Relaxed surfaces of InBiTl2Se4 (R-3m)

Miller indices refer to the conventional cell with roughly a = 4.2 Å, c = 46.4 Å. A slab's termination, or an adsorbate's site, needn't be the most stable one. Unless it was free, the lattice is the bulk crystal's, which may come from another functional.

A (0001) slab (2 Bi, 2 In, 8 Se and 4 Tl atoms), relaxed in r2SCAN with the first 6 atoms held:
16
Lattice="4.1592 0 0 0 7.204 0 0 0 29.781" pbc="T T F"
Se 0 0 12.841
Se 2.08 3.602 12.841
Tl 2.08 1.201 15.055
Tl 0 4.803 15.055
Se 0 2.401 17.319
Se 2.08 6.003 17.319
Tl 0 7.166 7.603
Se 2.08 1.216 9.425
Se 0 4.78 9.441
Bi 2.08 5.981 11.064
Bi 0 2.385 11.216
In 2.08 3.624 18.845
In 0 7.197 18.761
Se 2.08 1.233 20.312
Se 0 4.8 20.278
Tl 0 2.444 22.209

A (01-18) slab (4 Bi, 4 In, 16 Se and 8 Tl atoms), relaxed in r2SCAN:
32
Lattice="4.1592 0 0 0 18.083 0 0 0 24.0731" pbc="T T F"
Se 0 5.508 7.097
Bi 2.08 3.583 7.422
Tl 2.08 8.153 7.426
Tl 2.08 16.944 7.381
Se 0 1.311 7.508
Se 0 14.235 7.477
Se 0 10.61 7.82
In 2.08 12.555 8.014
Se 2.08 3.529 10.153
Tl 0 6.023 10.21
Bi 0 1.315 10.275
Se 2.08 17.407 10.541
In 0 10.448 10.581
Tl 0 14.9 10.567
Se 2.08 8.601 10.65
Se 2.08 12.369 10.665
Se 0 6.577 13.409
Se 0 10.345 13.423
Se 0 1.54 13.533
Tl 2.08 4.046 13.506
In 2.08 8.498 13.492
Bi 2.08 17.631 13.798
Tl 2.08 12.923 13.863
Se 0 15.417 13.921
In 0 6.391 16.059
Se 2.08 8.337 16.253
Se 2.08 4.711 16.596
Tl 0 10.794 16.647
Se 2.08 17.635 16.565
Tl 0 2.003 16.692
Bi 0 15.363 16.651
Se 2.08 13.439 16.976

A (0001) slab (1 Bi, 1 In, 4 Se and 2 Tl atoms), relaxed in r2SCAN with the first 3 atoms held:
8
Lattice="4.1592 0 0 -2.0796 3.602 0 0 0 27.567" pbc="T T F"
Tl 0 0 12.841
Se 2.08 1.201 15.105
In 0 2.401 16.589
Se 0 0 7.553
Bi 2.08 1.201 9.096
Se 0 2.401 11.009
Se 0 0 18.312
Tl 2.08 1.201 20.177

A (0 1 -1 11) slab (4 Bi, 4 In, 16 Se and 8 Tl atoms), relaxed in r2SCAN with the first 12 atoms held:
32
Lattice="4.1592 0 0 2.0796 20.2278 0 0 0 24.8043" pbc="T T F"
Tl 2.08 5.82 10.646
Se 4.159 8.281 11.182
Bi 2.08 10.351 11.382
Se 4.159 12.422 11.582
Tl 2.08 14.882 12.118
Se 4.159 17.381 12.686
In 2.08 19.289 12.746
Se 2.08 0.969 12.806
Tl 4.159 3.468 13.374
Se 2.08 5.929 13.911
Bi 4.159 7.999 14.11
Se 2.08 10.07 14.31
Se 2.08 1.965 7.36
Se 2.08 5.642 7.539
In 4.159 3.764 7.76
Tl 4.159 8.162 7.884
Se 2.08 10.768 8.557
Bi 4.159 12.889 8.866
Se 2.08 14.896 9.025
Tl 4.159 17.337 9.143
In 2.08 1.345 9.985
Se 2.08 19.692 10.019
Se 4.159 3.285 10.377
Tl 4.159 12.834 14.934
In 4.159 16.934 15.277
Se 2.08 18.834 15.557
Se 2.08 15.177 15.716
Tl 2.08 1.012 15.995
Bi 2.08 5.399 16.645
Se 4.159 3.511 16.735
Se 4.159 7.664 17.023
Tl 2.08 9.767 17.405

A (01-15) slab (8 Bi, 8 In, 32 Se and 16 Tl atoms), relaxed in r2SCAN with the first 24 atoms held:
64
Lattice="8.3184 0 0 2.0796 16.4552 0 0 0 27.8749" pbc="T T F"
Se 4.159 2.923 11.89
Se 8.318 2.923 11.89
Tl 2.08 0.423 12.2
Tl 6.239 0.423 12.2
Se 2.08 14.333 12.493
Se 6.239 14.333 12.493
In 4.159 12.513 13.069
In 8.318 12.513 13.069
Se 2.08 10.693 13.645
Se 6.239 10.693 13.645
Tl 4.159 8.147 13.937
Tl 8.318 8.147 13.937
Se 2.08 5.648 14.248
Se 6.239 5.648 14.248
Bi 4.159 3.628 14.746
Bi 8.318 3.628 14.746
Se 2.08 1.609 15.244
Se 6.239 1.609 15.244
Tl 2.08 15.564 15.554
Tl 6.239 15.564 15.554
Se 4.159 13.019 15.846
Se 8.318 13.019 15.846
In 2.08 11.199 16.423
In 6.239 11.199 16.423
Tl 8.315 10.647 7.195
Se 2.056 8.409 7.523
Se 6.256 8.407 7.521
Bi 8.316 6.59 8.042
Bi 4.159 6.478 8.09
Se 2.108 4.312 8.49
Se 6.206 4.322 8.488
Tl 4.16 1.912 8.785
Tl 8.317 1.934 8.796
Se 4.152 15.619 9.147
Se 8.323 15.565 9.142
In 2.097 14.001 9.888
In 6.22 14.009 9.888
Se 8.316 12.022 10.134
Se 4.162 12.083 10.217
Tl 2.137 9.623 10.45
Tl 6.183 9.62 10.455
Se 4.159 6.953 10.772
Se 8.319 6.967 10.766
Bi 2.069 4.903 11.26
Bi 6.249 4.907 11.26
Se 4.159 9.301 16.747
Se 8.319 9.284 16.75
Tl 2.025 6.61 17.374
Tl 6.295 6.613 17.372
Se 8.317 4.118 17.606
Se 4.165 4.185 17.677
Bi 2.073 2.006 17.975
Bi 6.25 2.019 17.97
Se 4.158 0.092 18.521
Se 8.324 0.108 18.537
Tl 4.17 14.141 18.923
Tl 8.314 14.128 18.932
Se 2.058 11.602 19.114
Se 6.26 11.608 19.111
In 8.32 9.633 19.383
In 4.157 9.703 19.382
Se 2.142 8.187 20.332
Se 6.175 8.197 20.335
Tl 4.162 5.927 20.633
